Relaxed point defects in CuInTeS (I212121)

Each is one defect in a periodic cell, named by the atoms that it adds and removes. Nearby atoms may have rearranged, and its site needn't be the most stable one. Unless it was free, the lattice is the bulk crystal's, which may come from another functional.

One Cu vacancy (Cu31In32S32Te32, charge -1), relaxed in r2SCAN+rVV10:
127
Lattice="-11.6674 0 11.7113 11.6674 0 11.7113 -11.6674 11.7778 0" pbc="T T T"
In -2.958 4.459 1.594
In -8.713 10.271 1.587
Cu -5.837 7.353 1.763
S -1.415 3.036 2.899
S -7.152 8.812 2.943
S -10.259 11.707 2.885
S -4.532 5.909 2.953
Cu -5.854 4.42 4.114
Cu -11.628 10.307 4.062
In -2.897 1.541 4.24
In -8.747 7.368 4.295
Te 1.454 3.184 5.802
Te -13.131 11.539 5.815
Te -4.391 3.207 5.871
Te -7.308 5.633 5.887
Te -1.45 5.64 5.891
Te -10.223 9.09 5.87
Te -4.374 9.098 5.862
Te -7.287 11.521 5.88
In 0.008 1.469 7.409
In 5.849 1.471 7.444
In -5.826 7.365 7.444
In -5.845 1.482 7.454
In -11.657 7.346 7.458
In 0.002 7.384 7.458
Cu -8.763 4.398 7.64
Cu -2.912 4.413 7.635
Cu 2.896 4.404 7.59
Cu -14.586 10.318 7.585
Cu -8.743 10.296 7.633
Cu -2.9 10.305 7.638
S -4.251 0 8.778
S 1.579 0.005 8.783
S -7.442 2.934 8.818
S -1.567 2.942 8.781
S 4.248 2.956 8.768
S -10.096 5.87 8.816
S -4.261 5.884 8.8
S 1.584 5.883 8.774
S -7.414 8.828 8.802
S -1.585 8.837 8.814
S -13.253 8.854 8.764
S -4.246 11.775 8.799
Cu -2.907 1.476 9.937
Cu 2.928 1.481 9.935
Cu -14.568 7.368 9.928
Cu -8.844 1.533 10.009
Cu -8.762 7.364 9.962
Cu -2.931 7.367 9.965
In 0.014 4.415 10.137
In -17.486 10.303 10.142
In -11.665 10.308 10.131
In -5.824 10.304 10.145
In -11.631 4.365 10.197
In -5.845 4.412 10.151
Te -7.31 0.249 11.686
Te -1.466 0.257 11.711
Te 4.376 0.268 11.707
Te -4.378 2.677 11.719
Te 1.463 2.685 11.723
Te 7.298 2.694 11.71
Te -13.139 6.142 11.689
Te -7.315 6.137 11.729
Te -1.451 6.149 11.711
Te 4.371 6.147 11.701
Te -16.036 8.564 11.719
Te -10.227 8.578 11.731
Te -4.371 8.589 11.747
Te 1.473 8.568 11.7
Te 10.317 0.332 11.788
Te -10.341 2.59 11.843
In -8.781 4.354 13.26
In -2.91 4.413 13.285
In 2.926 4.421 13.297
In -14.581 10.298 13.298
In -8.741 10.308 13.288
In -2.876 10.366 13.258
Cu -5.849 1.449 13.472
Cu 0.003 1.465 13.482
Cu 5.849 1.477 13.484
Cu -11.687 7.337 13.479
Cu -5.833 7.349 13.487
Cu 0.023 7.364 13.482
S 1.34 0 14.641
S 7.183 0.014 14.644
S -7.172 2.933 14.644
S -1.338 2.943 14.642
S 4.495 2.943 14.647
S -10.335 5.879 14.627
S -4.486 5.886 14.642
S 1.344 5.889 14.648
S -7.173 8.834 14.645
S -1.329 8.843 14.623
S -16.167 11.775 14.64
S -13.011 8.826 14.65
Cu -11.704 4.427 15.786
Cu -5.827 4.411 15.79
Cu -0.005 4.427 15.802
Cu -17.504 10.312 15.809
Cu -11.664 10.308 15.797
Cu -5.824 10.318 15.789
In -8.759 1.407 15.945
In -2.912 1.467 15.997
In 2.92 1.472 16.002
In -14.584 7.35 16.009
In -8.76 7.345 15.977
In -2.888 7.371 15.975
Te -4.382 9.087 17.544
Te -4.373 3.207 17.567
Te 1.443 3.202 17.564
Te -7.293 5.627 17.563
Te -1.462 5.634 17.582
Te -10.209 9.091 17.561
Te -13.118 11.521 17.579
Te -7.29 11.519 17.58
In -5.824 7.355 19.136
In 0.005 1.472 19.17
Cu -8.751 10.303 19.344
Cu -2.899 4.403 19.351
S -1.579 2.93 20.521
S -4.251 5.889 20.492
S -7.4 8.833 20.485
S -10.095 11.773 20.513
Cu -8.734 7.36 21.637
Cu -2.862 1.406 21.708
In -5.827 4.41 21.846
In -11.692 10.328 21.898
